Relaxed crystal structures

ZrNS (R-3m), relaxed in r2SCAN:
{"group": "R-3m", "cell": {"a": 3.617, "c": 25.271}, "sites": [["Zr", "6c", 0, 0, 0.1129], ["N", "6c", 0, 0, 0.2008], ["S", "6c", 0, 0, 0.3768]]}

Zr16O7N17 (P1), relaxed in r2SCAN:
{"group": "P1", "cell": {"a": 8.782, "b": 8.787, "c": 8.783, "alpha": 109.27, "beta": 109.74, "gamma": 109.29}, "sites": [["Zr", "1a", 0.5, 0.5, 0.5], ["Zr", "1a", 0.4991, -0.0107, -0.0026], ["Zr", "1a", -0.0018, 0.4889, -0.0017], ["Zr", "1a", -0.0003, -0.0096, 0.498], ["Zr", "1a", 0.255, 0.711, 0.4695], ["Zr", "1a", 0.7074, 0.4479, 0.247], ["Zr", "1a", 0.4711, 0.2398, 0.7181], ["Zr", "1a", 0.7478, 0.7722, 0.0301], ["Zr", "1a", 0.7855, 0.027, 0.7417], ["Zr", "1a", 0.0259, 0.7395, 0.7752], ["Zr", "1a", 0.7479, 0.2729, 0.5295], ["Zr", "1a", 0.2906, 0.5321, 0.7497], ["Zr", "1a", 0.5274, 0.7409, 0.2826], ["Zr", "1a", 0.2483, 0.2081, 0.9659], ["Zr", "1a", 0.2081, 0.9496, 0.2482], ["Zr", "1a", 0.9706, 0.2406, 0.2194], ["N", "1a", 0.5337, 0.765, 0.5504], ["O", "1a", 0.7216, 0.9746, 0.949], ["O", "1a", 0.7793, 0.7169, 0.2608], ["O", "1a", 0.9604, 0.5053, 0.2324], ["O", "1a", 0.4645, 0.2131, 0.4438], ["O", "1a", 0.2788, 0.0092, 0.052], ["O", "1a", 0.2184, 0.264, 0.7364], ["O", "1a", 0.0348, 0.4718, 0.7603], ["N", "1a", 0.7721, 0.5308, 0.5319], ["N", "1a", 0.994, 0.9495, 0.7284], ["N", "1a", 0.7275, 0.2538, 0.767], ["N", "1a", 0.5045, 0.2263, 0.9619], ["N", "1a", 0.2247, 0.447, 0.4638], ["N", "1a", 0.005, 0.0305, 0.2667], ["N", "1a", 0.2686, 0.727, 0.2254], ["N", "1a", 0.4928, 0.7537, 0.0325], ["N", "1a", 0.5414, 0.5182, 0.7689], ["N", "1a", 0.9556, 0.7171, 0.9833], ["N", "1a", 0.2576, 0.763, 0.7297], ["N", "1a", 0.2398, 0.9623, 0.5114], ["N", "1a", 0.4571, 0.4602, 0.227], ["N", "1a", 0.0429, 0.2639, 0.0133], ["N", "1a", 0.7385, 0.217, 0.2667], ["N", "1a", 0.7613, 0.0221, 0.4842]]}

Zr4Au2C3 (P-3m1), relaxed in r2SCAN:
{"group": "P-3m1", "cell": {"a": 3.367, "c": 14.256}, "sites": [["C", "1a", 0, 0, 0], ["Zr", "2d", "1/3", "2/3", 0.0913], ["C", "2d", "2/3", "1/3", 0.1949], ["Zr", "2c", 0, 0, 0.2759], ["Au", "2d", "1/3", "2/3", 0.426]]}

Zr4Pt2C3 (P-3m1), relaxed in r2SCAN:
{"group": "P-3m1", "cell": {"a": 3.311, "c": 14.204}, "sites": [["C", "1a", 0, 0, 0], ["Zr", "2d", "1/3", "2/3", 0.0937], ["C", "2d", "2/3", "1/3", 0.1957], ["Zr", "2c", 0, 0, 0.2838], ["Pt", "2d", "1/3", "2/3", 0.4256]]}

Zr4Au2C3 (R-3m), relaxed in r2SCAN:
{"group": "R-3m", "cell": {"a": 3.366, "c": 42.779}, "sites": [["C", "3a", 0, 0, 0], ["Zr", "6c", 0, 0, 0.6972], ["C", "6c", 0, 0, 0.3982], ["Zr", "6c", 0, 0, 0.0921], ["Au", "6c", 0, 0, 0.8087]]}

Zr4Au2C3 (P4/mmm), relaxed in r2SCAN:
{"group": "P4/mmm", "cell": {"a": 3.287, "c": 12.826}, "sites": [["Zr", "1a", 0, 0, 0], ["C", "1c", 0.5, 0.5, 0], ["Zr", "2h", 0.5, 0.5, 0.1802], ["C", "2g", 0, 0, 0.179], ["Au", "2g", 0, 0, 0.3524], ["Zr", "1d", 0.5, 0.5, 0.5]]}
